Relaxed structures from a DFT study of Hf(NMe2)4 adsorbed on hydroxylated monoclinic HfO2(-111), with 2.3 terminal OH, 2.3 bridging OH and 2.3 H2O per nm²

They can include metastable forms and reference structures, such as a clean host or a free molecule. Learned potentials proposed many of the starting structures, and made any amorphous part.

A slab (C8H48Hf37N4O84), relaxed in r2SCAN+rVV10 with the first 54 atoms held:
181
Lattice="11.8704 0 0 -4.9449 11.0328 0 0 0 35" pbc="T T F"
H 5.781 0.335 5.001
H 0.175 4.016 5.002
H 6.436 7.677 5
H 2.74 1.61 5.149
H 3.403 8.965 5.148
O 3.085 2.509 5.249
H 2.27 3.106 5.204
H 9.008 5.277 5.155
H 8.532 6.772 5.204
O 3.746 9.864 5.249
H 2.93 10.46 5.204
O -2.521 6.178 5.25
O 6.57 0.337 5.549
O 7.226 7.679 5.548
O 0.965 4.016 5.55
H 7.351 2.435 5.778
H 1.745 6.111 5.779
H -3.86 9.795 5.774
O 7.866 3.129 6.224
O 2.26 6.805 6.224
O -3.345 10.486 6.223
O 10.631 0.476 6.784
O 5.026 4.154 6.785
O -0.58 7.831 6.784
O 4.208 0.469 6.934
O -1.397 4.146 6.936
O 4.867 7.824 6.936
Hf 9.511 2.274 7.338
Hf 3.906 5.952 7.338
Hf -1.699 9.63 7.337
Hf 3.778 2.548 7.42
Hf -1.828 6.225 7.42
Hf 4.438 9.903 7.42
O 8.237 0.675 7.487
O 2.632 4.353 7.487
O -2.974 8.031 7.483
Hf 6.253 0.118 7.598
O 1.75 1.951 7.561
Hf 0.649 3.796 7.598
O 8.016 5.628 7.565
Hf 6.913 7.473 7.598
O 2.41 9.307 7.561
Hf 0.501 0.396 7.899
Hf 6.766 4.074 7.9
Hf 1.161 7.751 7.899
O 5.815 2.093 8.199
O 0.21 5.771 8.199
O 6.476 9.449 8.198
O -0.583 2.231 8.48
O 5.682 5.909 8.48
O 0.077 9.586 8.479
O 8.479 3.11 8.806
O 2.873 6.789 8.806
O -2.731 10.466 8.805
O 3.735 2.825 9.455
O -1.874 6.513 9.459
O 4.398 10.182 9.457
O 6.614 0.169 9.839
O 1.005 3.832 9.834
O 7.278 7.515 9.849
O 0.205 0.284 10.019
O 6.468 3.964 10.019
O 0.858 7.648 10.023
Hf 5.473 1.983 10.337
Hf -0.147 5.674 10.355
Hf 6.127 9.345 10.354
O 4.207 0.417 10.623
Hf -0.272 2.28 10.616
O -1.397 4.085 10.628
Hf 5.996 5.965 10.642
O 4.876 7.765 10.637
Hf 0.383 9.65 10.661
O 9.633 1.681 10.787
Hf 8.507 3.482 10.81
O 4.033 5.354 10.784
Hf 2.907 7.162 10.805
O -1.573 9.032 10.811
Hf -2.69 10.835 10.819
Hf 8.389 0.101 11.024
Hf 2.77 3.785 11.006
Hf -2.819 7.443 11.041
O 1.769 1.791 11.391
O 8.038 5.469 11.397
O 2.434 9.159 11.369
O 7.214 1.943 11.593
O 1.627 5.622 11.55
O -3.97 9.297 11.589
O 4.542 2.961 11.913
O -1.089 6.603 11.933
O 5.197 10.31 11.918
O -0.281 2.571 12.636
O 5.989 6.219 12.665
O 0.379 9.962 12.672
O 8.805 3.505 12.947
O 3.237 7.199 12.951
O -2.363 10.905 13.003
O 8.047 0.004 13.138
O 2.407 3.67 13.113
O -3.183 7.323 13.175
Hf 1.48 1.696 13.517
Hf 7.736 5.349 13.536
Hf 2.113 9.032 13.48
Hf 7.578 1.926 13.811
Hf 1.992 5.615 13.772
Hf -3.611 9.298 13.781
O 0.251 0.118 13.926
O 5.595 1.398 13.934
Hf 4.492 3.232 13.87
O 0.003 5.047 13.863
O 0.897 7.45 13.873
O 6.251 8.746 13.854
Hf 5.134 10.574 13.933
Hf -1.134 6.874 13.966
Hf -1.283 3.478 14.097
O 6.521 3.766 14.061
Hf 4.981 7.173 14.165
Hf -0.629 10.86 14.284
O 4.029 5.229 14.433
O 9.606 1.608 14.533
O -1.599 8.921 14.485
O 3.235 1.741 14.599
O 9.496 5.271 14.622
O 3.871 9.036 14.579
O 1.183 9.955 15.124
O 0.393 2.66 15.195
O 6.758 6.356 15.156
H 1.737 10.705 15.441
H 7.263 7.111 15.519
H 0.903 3.389 15.597
O 7.274 1.235 15.845
O 1.668 5.304 15.822
O 7.854 8.919 15.835
O -0.456 6.748 16.147
H 0.366 6.15 16.15
H 6.632 9.891 16.154
O 5.8 10.478 16.165
H 11.069 0.344 16.319
H 8.121 1.104 16.292
H -0.109 7.628 16.336
H 2.462 5.387 16.36
O 4.639 7.466 16.435
H -3.241 8.925 16.404
H 2.011 0.131 16.544
H 4.46 8.42 16.504
N 4.15 0.021 16.666
H 7.122 4.584 16.723
H 4.646 4.96 16.7
H 2.801 1.657 16.88
H -1.382 9.024 16.942
H 5.413 7.251 16.97
C 2.849 0.59 17.088
H 0.335 9.341 17.197
H 2.585 9.662 17.2
H 3.578 3.703 17.324
C -0.667 9.75 17.346
N 5.625 3.231 17.374
C 6.914 3.89 17.546
C 4.548 4.189 17.472
Hf 5.762 1.215 17.63
H 7.73 3.159 17.575
H 4.109 10.069 18
C 3.015 10.046 18.131
H 2.69 0.425 18.158
H -0.851 9.845 18.421
N 7.436 0.321 18.453
H 6.95 4.454 18.491
H 4.526 4.69 18.454
H 2.802 9.307 18.925
H 3.592 2.825 19.297
H 9.169 1.072 19.414
N 4.84 1.133 19.484
C 8.1 0.885 19.606
H 7.64 1.836 19.891
C 3.876 2.069 20.025
H 0.868 10.407 20.113
H 2.954 1.558 20.346
C 5.091 0.105 20.476
H 8.043 0.22 20.483
H -0.78 10.601 20.741
H 4.271 2.588 20.913
H 5.481 0.534 21.413

A slab (C8H48Hf37N4O84), relaxed in r2SCAN+rVV10 with the first 54 atoms held:
181
Lattice="11.8704 0 0 -4.9449 11.0328 0 0 0 35" pbc="T T F"
H 5.781 0.335 5.001
H 0.175 4.016 5.002
H 6.436 7.677 5
H 2.74 1.61 5.149
H 3.403 8.965 5.148
O 3.085 2.509 5.249
H 2.27 3.106 5.204
H 9.008 5.277 5.155
H 8.532 6.772 5.204
O 3.746 9.864 5.249
H 2.93 10.46 5.204
O -2.521 6.178 5.25
O 6.57 0.337 5.549
O 7.226 7.679 5.548
O 0.965 4.016 5.55
H 7.351 2.435 5.778
H 1.745 6.111 5.779
H -3.86 9.795 5.774
O 7.866 3.129 6.224
O 2.26 6.805 6.224
O -3.345 10.486 6.223
O 10.631 0.476 6.784
O 5.026 4.154 6.785
O -0.58 7.831 6.784
O 4.208 0.469 6.934
O -1.397 4.146 6.936
O 4.867 7.824 6.936
Hf 9.511 2.274 7.338
Hf 3.906 5.952 7.338
Hf -1.699 9.63 7.337
Hf 3.778 2.548 7.42
Hf -1.828 6.225 7.42
Hf 4.438 9.903 7.42
O 8.237 0.675 7.487
O 2.632 4.353 7.487
O -2.974 8.031 7.483
Hf 6.253 0.118 7.598
O 1.75 1.951 7.561
Hf 0.649 3.796 7.598
O 8.016 5.628 7.565
Hf 6.913 7.473 7.598
O 2.41 9.307 7.561
Hf 0.501 0.396 7.899
Hf 6.766 4.074 7.9
Hf 1.161 7.751 7.899
O 5.815 2.093 8.199
O 0.21 5.771 8.199
O 6.476 9.449 8.198
O -0.583 2.231 8.48
O 5.682 5.909 8.48
O 0.077 9.586 8.479
O 8.479 3.11 8.806
O 2.873 6.789 8.806
O -2.731 10.466 8.805
O 3.739 2.849 9.456
O -1.867 6.534 9.466
O 4.401 10.2 9.461
O 6.622 0.157 9.835
O 1.014 3.855 9.844
O 7.282 7.518 9.849
O 0.202 0.287 10.022
O 6.469 3.973 10.023
O 0.871 7.646 10.027
Hf 5.465 1.991 10.353
Hf -0.162 5.684 10.38
Hf 6.129 9.347 10.361
O 4.208 0.413 10.601
Hf -0.266 2.296 10.607
O -1.407 4.09 10.59
Hf 6.003 5.976 10.624
O 4.862 7.772 10.605
Hf 0.398 9.646 10.619
O 9.647 1.681 10.816
Hf 8.506 3.485 10.807
O 4.035 5.365 10.819
Hf 2.907 7.167 10.814
O -1.56 9.041 10.82
Hf -2.7 10.84 10.805
Hf 8.395 0.098 11.04
Hf 2.785 3.778 11.031
Hf -2.795 7.448 11.071
O 1.767 1.811 11.373
O 8.034 5.484 11.402
O 2.433 9.16 11.407
O 7.229 1.933 11.566
O 1.619 5.621 11.616
O -3.972 9.289 11.585
O 4.509 2.919 11.929
O 5.176 10.278 11.944
O -1.09 6.588 11.966
O -0.239 2.668 12.616
O 6.01 6.336 12.636
O 0.421 9.998 12.631
O 8.839 3.529 12.927
O -2.384 10.934 12.923
O 3.213 7.228 12.956
O 8.042 0.01 13.193
O 2.429 3.672 13.176
O -3.173 7.349 13.231
Hf 1.485 1.704 13.503
Hf 7.749 5.381 13.521
Hf 2.13 9.059 13.542
Hf 7.597 1.975 13.793
O 6.499 3.823 13.825
Hf 1.951 5.643 13.782
Hf -3.614 9.335 13.797
O 0.234 0.147 13.863
O 5.617 1.429 13.906
O 6.262 8.773 13.923
Hf 4.477 3.221 13.95
O 0.013 5.094 14.008
O 0.912 7.484 13.98
Hf 5.132 10.582 13.974
Hf -1.279 3.49 14.09
Hf -1.153 6.912 14.115
Hf 4.986 7.192 14.112
Hf -0.62 10.871 14.085
O -1.583 9.045 14.425
O 9.646 1.629 14.5
O 4.027 5.296 14.462
O 3.224 1.638 14.635
O 9.468 5.248 14.648
O 3.875 9.005 14.634
O 0.401 2.641 15.173
O 6.654 6.314 15.198
O 1.042 10.047 15.199
H 0.983 3.345 15.521
H 7.171 7.019 15.629
H 1.553 10.758 15.623
O -3.922 9.044 15.846
O 7.279 1.771 15.852
H 2.923 4.927 15.855
O 1.944 4.981 15.928
O 5.193 3.344 16.126
H 11.172 0.456 16.227
H 6.002 2.742 16.182
H 5.542 4.248 16.172
O -0.887 7.064 16.154
H 6.641 9.984 16.206
O 5.844 10.601 16.167
H -0.457 7.912 16.319
H 8.085 1.755 16.376
H -3.112 8.974 16.361
H 4.65 7.141 16.638
H 2.862 7.25 16.634
H 1.78 0.931 17.063
H -0.796 3.59 17.087
H -0.238 5.946 17.132
C 3.738 7.121 17.273
H 0.488 1.957 17.683
H -2.07 4.666 17.7
H 4.126 1.433 17.76
C 1.483 1.571 17.909
C -1.072 4.263 17.902
H 3.823 8.017 17.906
N -0.092 5.359 18.002
N 3.674 5.904 18.044
N 2.433 2.641 18.119
Hf 2.062 4.632 18.13
H 5.761 5.655 18.307
C 3.714 2.104 18.527
H 4.446 2.899 18.676
H 1.402 0.931 18.802
H -1.094 3.691 18.833
C 4.839 5.779 18.897
H -1.482 6.687 18.878
C -0.491 6.273 19.09
H 0.222 7.096 19.16
H 3.623 1.535 19.466
H 4.977 6.673 19.523
H 4.739 4.922 19.565
H -0.498 5.741 20.04
N 1.995 4.755 20.197
H 2.539 6.783 20.302
H 1.475 2.75 20.543
C 2.232 5.964 20.957
C 1.614 3.682 21.092
H 1.339 6.292 21.514
H 0.678 3.905 21.631
H 3.028 5.816 21.704
H 2.381 3.51 21.864

A slab (C8H48Hf37N4O84), relaxed in r2SCAN+rVV10 with the first 54 atoms held:
181
Lattice="11.8704 0 0 -4.9449 11.0328 0 0 0 35" pbc="T T F"
H 5.781 0.335 5.001
H 0.175 4.016 5.002
H 6.436 7.677 5
H 2.74 1.61 5.149
H 3.403 8.965 5.148
O 3.085 2.509 5.249
H 2.27 3.106 5.204
H 9.008 5.277 5.155
H 8.532 6.772 5.204
O 3.746 9.864 5.249
H 2.93 10.46 5.204
O -2.521 6.178 5.25
O 6.57 0.337 5.549
O 7.226 7.679 5.548
O 0.965 4.016 5.55
H 7.351 2.435 5.778
H 1.745 6.111 5.779
H -3.86 9.795 5.774
O 7.866 3.129 6.224
O 2.26 6.805 6.224
O -3.345 10.486 6.223
O 10.631 0.476 6.784
O 5.026 4.154 6.785
O -0.58 7.831 6.784
O 4.208 0.469 6.934
O -1.397 4.146 6.936
O 4.867 7.824 6.936
Hf 9.511 2.274 7.338
Hf 3.906 5.952 7.338
Hf -1.699 9.63 7.337
Hf 3.778 2.548 7.42
Hf -1.828 6.225 7.42
Hf 4.438 9.903 7.42
O 8.237 0.675 7.487
O 2.632 4.353 7.487
O -2.974 8.031 7.483
Hf 6.253 0.118 7.598
O 1.75 1.951 7.561
Hf 0.649 3.796 7.598
O 8.016 5.628 7.565
Hf 6.913 7.473 7.598
O 2.41 9.307 7.561
Hf 0.501 0.396 7.899
Hf 6.766 4.074 7.9
Hf 1.161 7.751 7.899
O 5.815 2.093 8.199
O 0.21 5.771 8.199
O 6.476 9.449 8.198
O -0.583 2.231 8.48
O 5.682 5.909 8.48
O 0.077 9.586 8.479
O 8.479 3.11 8.806
O 2.873 6.789 8.806
O -2.731 10.466 8.805
O 3.734 2.854 9.464
O -1.862 6.514 9.455
O 4.397 10.203 9.455
O 6.616 0.167 9.844
O 1.014 3.845 9.847
O 7.285 7.509 9.841
O 0.206 0.299 10.023
O 6.473 3.967 10.022
O 0.862 7.643 10.023
Hf 6.122 9.344 10.338
Hf 5.449 2.012 10.387
Hf -0.128 5.659 10.35
O 4.196 0.415 10.594
O -1.4 4.09 10.614
Hf 5.998 5.956 10.618
O 4.872 7.766 10.598
Hf 0.39 9.649 10.608
Hf -0.261 2.308 10.657
O 9.652 1.676 10.822
Hf 8.521 3.467 10.825
O 4.041 5.367 10.812
Hf 2.906 7.162 10.8
O -1.574 9.037 10.825
Hf -2.707 10.867 10.799
Hf 8.383 0.11 11.028
Hf -2.814 7.445 11.018
Hf 2.806 3.764 11.075
O 1.756 1.821 11.407
O 8.046 5.453 11.41
O 2.438 9.168 11.379
O 7.243 1.944 11.587
O 1.636 5.611 11.585
O -3.991 9.308 11.573
O 4.504 2.93 11.95
O -1.1 6.564 11.929
O 5.183 10.269 11.917
O 6.025 6.285 12.631
O 0.414 10.018 12.605
O -0.271 2.662 12.677
O 3.252 7.245 12.919
O -2.432 10.905 12.917
O 8.869 3.515 13.041
O -3.183 7.373 13.143
O 3.115 11.027 13.184
O 2.412 3.679 13.252
Hf 7.746 5.358 13.524
Hf 2.132 9.065 13.488
Hf 1.437 1.734 13.568
O 0.875 7.53 13.661
Hf -3.613 9.325 13.72
O 5.605 1.386 13.835
Hf 2.031 5.684 13.782
Hf 7.576 1.942 13.858
O 6.527 3.791 13.936
Hf -1.12 6.972 13.922
O 6.281 8.72 13.868
Hf 5.129 10.483 13.925
O 0.225 0.095 14.039
Hf 4.471 3.211 14.11
O 0.06 5.149 14.07
Hf 4.985 7.135 14.09
Hf -0.642 10.884 14.055
Hf -1.24 3.634 14.236
O 4.056 5.295 14.418
O -1.624 9.002 14.444
O 9.688 1.501 14.618
O 3.204 1.566 14.627
O -2.37 5.444 14.594
O 3.87 8.956 14.648
O 0.353 2.503 15.176
O 6.665 6.331 15.204
O 0.993 9.991 15.19
H 7.191 7.057 15.575
H 1.505 10.726 15.588
O 1.974 6.23 15.792
O 7.261 1.555 15.855
H 0.012 8.235 15.95
O -3.914 8.983 15.899
H 6.389 1.944 16.094
O 4.899 3.112 16.118
H 0.64 6.802 16.101
O -0.263 7.306 16.052
O 5.685 10.383 16.131
H 7.132 9.447 16.18
Hf 10.998 1.426 16.354
H 5.363 3.906 16.403
H 2.594 5.793 16.381
H 8.144 3.468 16.468
H 4.954 9.901 16.527
N 10.263 3.502 16.585
H -3.247 8.858 16.687
H 8.854 5.057 16.767
H 0.396 4.125 16.931
C 8.944 3.99 16.992
H 2.026 2.477 17.067
H -0.823 5.389 17.138
H 3.189 10.405 17.107
H -1.799 7.609 17.204
C -0.611 4.327 17.292
H 8.45 1.6 17.352
H 2.698 0.997 17.73
H -0.724 9.633 17.734
N 0.584 1.116 17.778
N -2.301 8.251 17.819
N 9.136 1.055 17.897
C 1.894 1.738 17.855
H 8.776 3.87 18.071
C 3.527 10.786 18.072
H 8.044 6.873 18.227
H -0.634 4.139 18.375
C -1.272 9.056 18.48
H 4.209 10.072 18.54
H -3.691 10.324 18.596
H 6.437 10.58 18.688
H 2.643 10.88 18.713
C 0.478 0.054 18.752
H 2.052 2.226 18.829
C -3.093 7.472 18.769
H -0.559 8.433 19.034
H 9.98 2.555 19.122
C 9.37 1.66 19.217
H -1.737 9.754 19.177
H -2.475 6.798 19.376
H -3.626 8.147 19.441
H 8.428 1.91 19.719
H 0.593 0.425 19.784
H 9.914 0.95 19.839

A slab (C8H48Hf37N4O84), relaxed in r2SCAN+rVV10 with the first 54 atoms held:
181
Lattice="11.8704 0 0 -4.9449 11.0328 0 0 0 35" pbc="T T F"
H 5.781 0.335 5.001
H 0.175 4.016 5.002
H 6.436 7.677 5
H 2.74 1.61 5.149
H 3.403 8.965 5.148
O 3.085 2.509 5.249
H 2.27 3.106 5.204
H 9.008 5.277 5.155
H 8.532 6.772 5.204
O 3.746 9.864 5.249
H 2.93 10.46 5.204
O -2.521 6.178 5.25
O 6.57 0.337 5.549
O 7.226 7.679 5.548
O 0.965 4.016 5.55
H 7.351 2.435 5.778
H 1.745 6.111 5.779
H -3.86 9.795 5.774
O 7.866 3.129 6.224
O 2.26 6.805 6.224
O -3.345 10.486 6.223
O 10.631 0.476 6.784
O 5.026 4.154 6.785
O -0.58 7.831 6.784
O 4.208 0.469 6.934
O -1.397 4.146 6.936
O 4.867 7.824 6.936
Hf 9.511 2.274 7.338
Hf 3.906 5.952 7.338
Hf -1.699 9.63 7.337
Hf 3.778 2.548 7.42
Hf -1.828 6.225 7.42
Hf 4.438 9.903 7.42
O 8.237 0.675 7.487
O 2.632 4.353 7.487
O -2.974 8.031 7.483
Hf 6.253 0.118 7.598
O 1.75 1.951 7.561
Hf 0.649 3.796 7.598
O 8.016 5.628 7.565
Hf 6.913 7.473 7.598
O 2.41 9.307 7.561
Hf 0.501 0.396 7.899
Hf 6.766 4.074 7.9
Hf 1.161 7.751 7.899
O 5.815 2.093 8.199
O 0.21 5.771 8.199
O 6.476 9.449 8.198
O -0.583 2.231 8.48
O 5.682 5.909 8.48
O 0.077 9.586 8.479
O 8.479 3.11 8.806
O 2.873 6.789 8.806
O -2.731 10.466 8.805
O 3.737 2.845 9.458
O -1.864 6.526 9.466
O 4.397 10.202 9.459
O 6.618 0.158 9.837
O 1.016 3.855 9.844
O 7.28 7.514 9.843
O 0.202 0.29 10.02
O 6.469 3.972 10.022
O 0.869 7.643 10.026
Hf 5.462 1.993 10.361
Hf -0.148 5.674 10.366
Hf 6.121 9.35 10.359
O 4.207 0.411 10.609
Hf -0.266 2.298 10.611
O -1.404 4.094 10.596
Hf 6 5.97 10.623
O 4.864 7.771 10.606
Hf 0.397 9.645 10.617
O 9.649 1.684 10.816
Hf 8.506 3.483 10.814
O 4.033 5.366 10.814
Hf 2.908 7.168 10.814
O -1.564 9.033 10.811
Hf -2.701 10.838 10.804
Hf 8.391 0.104 11.041
Hf 2.795 3.775 11.043
Hf -2.813 7.45 11.05
O 1.765 1.808 11.379
O 8.033 5.481 11.403
O 2.432 9.162 11.402
O 7.233 1.936 11.569
O 1.62 5.619 11.616
O -3.979 9.288 11.572
O 4.515 2.927 11.933
O 5.174 10.285 11.938
O -1.079 6.593 11.964
O -0.245 2.677 12.621
O 6.002 6.315 12.636
O 0.411 9.975 12.629
O 8.836 3.532 12.946
O -2.388 10.904 12.919
O 3.214 7.234 12.95
O 8.04 0.005 13.189
O 2.434 3.672 13.187
O -3.172 7.352 13.195
Hf 1.483 1.698 13.504
Hf 7.739 5.378 13.534
Hf 2.133 9.06 13.539
Hf 7.586 1.964 13.822
Hf 1.967 5.646 13.784
Hf -3.619 9.328 13.786
O 0.232 0.143 13.858
O 5.606 1.411 13.873
O 6.505 3.808 13.878
O 6.259 8.777 13.903
Hf 4.488 3.223 13.986
O 0.016 5.1 14.016
Hf -1.147 6.904 14.017
O 0.911 7.483 13.976
Hf 5.129 10.584 13.969
Hf -1.277 3.487 14.103
Hf 4.995 7.184 14.117
Hf -0.622 10.863 14.08
O -1.581 9.006 14.437
O 9.651 1.628 14.504
O 4.02 5.311 14.456
O 3.209 1.609 14.617
O 9.485 5.293 14.637
O 3.875 9.002 14.633
O 0.415 2.636 15.173
O 6.698 6.365 15.161
O 1.033 10.044 15.199
H 0.97 3.371 15.509
H 7.203 7.079 15.591
H 1.539 10.78 15.6
O 7.265 1.603 15.846
H 2.906 4.79 15.835
O -3.933 9.042 15.838
O 1.945 4.952 15.914
O 5.009 3.21 16.112
O -0.768 7.145 16.186
H -0.279 7.979 16.246
H 6.637 9.983 16.198
O 5.828 10.586 16.165
H 11.129 0.449 16.254
H 5.784 2.652 16.333
H 8.078 1.57 16.358
H -3.127 9 16.361
H 4.771 7.868 16.589
H 4.362 3.446 16.911
H -0.341 6.47 16.897
H 4.878 6.154 17.101
H 1.926 2.446 17.236
H -0.256 3.714 17.156
H 2.835 9.186 17.155
H -1.74 4.681 17.267
C 4.558 7.155 17.409
C -0.807 4.412 17.788
N 3.158 7.192 17.759
H 3.33 1.609 17.879
C 2.692 8.537 18.027
C 2.652 2.457 18.052
N 3.392 3.72 18.074
Hf 2.133 5.486 18.085
N -0.005 5.597 18.084
H 5.212 7.478 18.235
H 1.625 8.534 18.272
H -1.089 3.878 18.706
H -1.668 6.736 18.727
H 3.225 8.99 18.877
H 2.127 2.264 19
H 5.137 2.903 18.955
C 4.389 3.688 19.146
C -0.688 6.406 19.096
H 4.92 4.641 19.203
H -0.099 7.292 19.341
H -0.847 5.845 20.023
H 3.942 3.493 20.127
N 2.187 5.611 20.144
H 0.781 4.053 20.328
H 3.616 7.124 20.374
C 1.442 4.668 20.949
C 3.043 6.421 20.979
H 2.103 3.981 21.503
H 3.758 5.807 21.552
H 0.813 5.171 21.7
H 2.463 6.999 21.717

A slab (C8H48Hf37N4O84), relaxed in r2SCAN+rVV10 with the first 54 atoms held:
181
Lattice="11.8704 0 0 -4.9449 11.0328 0 0 0 35" pbc="T T F"
H 5.781 0.335 5.001
H 0.175 4.016 5.002
H 6.436 7.677 5
H 2.74 1.61 5.149
H 3.403 8.965 5.148
O 3.085 2.509 5.249
H 2.27 3.106 5.204
H 9.008 5.277 5.155
H 8.532 6.772 5.204
O 3.746 9.864 5.249
H 2.93 10.46 5.204
O -2.521 6.178 5.25
O 6.57 0.337 5.549
O 7.226 7.679 5.548
O 0.965 4.016 5.55
H 7.351 2.435 5.778
H 1.745 6.111 5.779
H -3.86 9.795 5.774
O 7.866 3.129 6.224
O 2.26 6.805 6.224
O -3.345 10.486 6.223
O 10.631 0.476 6.784
O 5.026 4.154 6.785
O -0.58 7.831 6.784
O 4.208 0.469 6.934
O -1.397 4.146 6.936
O 4.867 7.824 6.936
Hf 9.511 2.274 7.338
Hf 3.906 5.952 7.338
Hf -1.699 9.63 7.337
Hf 3.778 2.548 7.42
Hf -1.828 6.225 7.42
Hf 4.438 9.903 7.42
O 8.237 0.675 7.487
O 2.632 4.353 7.487
O -2.974 8.031 7.483
Hf 6.253 0.118 7.598
O 1.75 1.951 7.561
Hf 0.649 3.796 7.598
O 8.016 5.628 7.565
Hf 6.913 7.473 7.598
O 2.41 9.307 7.561
Hf 0.501 0.396 7.899
Hf 6.766 4.074 7.9
Hf 1.161 7.751 7.899
O 5.815 2.093 8.199
O 0.21 5.771 8.199
O 6.476 9.449 8.198
O -0.583 2.231 8.48
O 5.682 5.909 8.48
O 0.077 9.586 8.479
O 8.479 3.11 8.806
O 2.873 6.789 8.806
O -2.731 10.466 8.805
O 3.739 2.838 9.457
O -1.872 6.512 9.459
O 4.395 10.195 9.46
O 6.618 0.157 9.839
O 1.009 3.848 9.849
O 7.277 7.514 9.84
O 0.2 0.293 10.026
O 6.47 3.965 10.023
O 0.868 7.645 10.019
Hf 5.467 1.99 10.357
Hf -0.151 5.672 10.359
Hf 6.124 9.352 10.359
O 4.211 0.413 10.623
O -1.401 4.091 10.624
Hf 5.998 5.965 10.61
O 4.866 7.768 10.61
Hf 0.393 9.643 10.614
Hf -0.273 2.301 10.666
O 9.642 1.674 10.811
Hf 8.519 3.474 10.824
O 4.031 5.361 10.797
Hf 2.908 7.166 10.803
O -1.57 9.039 10.788
Hf -2.705 10.841 10.802
Hf 8.394 0.092 11.038
Hf 2.788 3.773 11.027
Hf -2.813 7.46 11.035
O 1.774 1.808 11.376
O 8.033 5.474 11.395
O 2.429 9.155 11.399
O 7.234 1.928 11.578
O 1.62 5.621 11.595
O -3.981 9.296 11.567
O 4.526 2.939 11.929
O -1.067 6.632 11.93
O 5.172 10.278 11.944
O 5.983 6.285 12.627
O 0.391 9.935 12.635
O -0.269 2.614 12.685
O 3.212 7.211 12.937
O -2.384 10.885 12.927
O 8.836 3.514 12.978
O 2.446 3.668 13.168
O -3.181 7.368 13.162
O 3.086 11.011 13.186
Hf 1.466 1.685 13.497
Hf 7.728 5.361 13.497
Hf 2.135 9.048 13.529
Hf 7.605 1.949 13.792
Hf 1.965 5.628 13.76
Hf -3.629 9.313 13.792
O 0.233 0.108 13.886
O 5.603 1.401 13.853
O 6.501 3.8 13.901
O -0.004 5.093 13.936
O 6.251 8.745 13.889
Hf 4.47 3.199 13.957
Hf -1.148 6.912 13.978
O 0.925 7.479 14.008
Hf 5.126 10.57 13.98
Hf 4.98 7.164 14.096
Hf -0.621 10.851 14.085
Hf -1.279 3.52 14.29
O 9.623 1.582 14.515
O 3.985 5.298 14.526
O 9.469 5.345 14.524
O -1.594 9 14.502
O 3.233 1.616 14.622
O 3.867 8.961 14.651
O 0.518 2.597 15.138
O 6.643 6.329 15.193
O 1.056 10.043 15.192
H 1.047 3.253 15.618
H 7.153 7.061 15.592
H 1.559 10.797 15.566
O 7.213 1.572 15.833
O -3.974 8.952 15.841
O 1.69 5.142 15.87
O -0.824 6.888 16.141
H 5.945 2.562 16.187
O 5.175 3.213 16.16
H 5.598 4.083 16.212
H 2.587 4.968 16.181
H 6.608 9.874 16.188
O 5.8 10.482 16.174
H 11.095 0.336 16.338
H -0.75 7.833 16.319
H 8 1.556 16.385
H 1.544 7.761 16.407
H -3.181 8.97 16.384
H 8.389 3.749 16.684
N -1.348 3.943 16.716
H 8.978 5.408 16.704
H 3.5 6.598 16.995
H 9.975 1.918 17.054
C 9.168 4.413 17.091
H -0.176 2.271 17.32
C -1.183 2.664 17.435
Hf 0.173 5.504 17.417
N 1.636 7.511 17.394
H 3.619 8.282 17.533
H 3.337 4.415 17.658
C 3.074 7.342 17.669
H 1.684 9.574 17.91
H 2.824 2.776 18.042
H -2.46 7.011 18.037
H 0.077 8.822 17.967
H 9.048 4.419 18.183
C 1.137 8.662 18.165
C 2.777 3.821 18.382
H 10.481 2.78 18.505
N 1.414 4.28 18.565
H 3.203 6.991 18.694
C -2.008 7.056 19.026
N -0.754 6.324 19.078
H 1.255 8.454 19.227
H 3.345 3.879 19.322
H -1.861 8.119 19.287
H 0.895 2.507 19.599
C 0.88 3.599 19.736
H -2.738 6.657 19.746
H -0.15 3.895 19.935
H 0.827 6.076 20.446
C -0.187 6.472 20.405
H 1.475 3.816 20.636
H -0.153 7.53 20.705
H -0.789 5.954 21.168
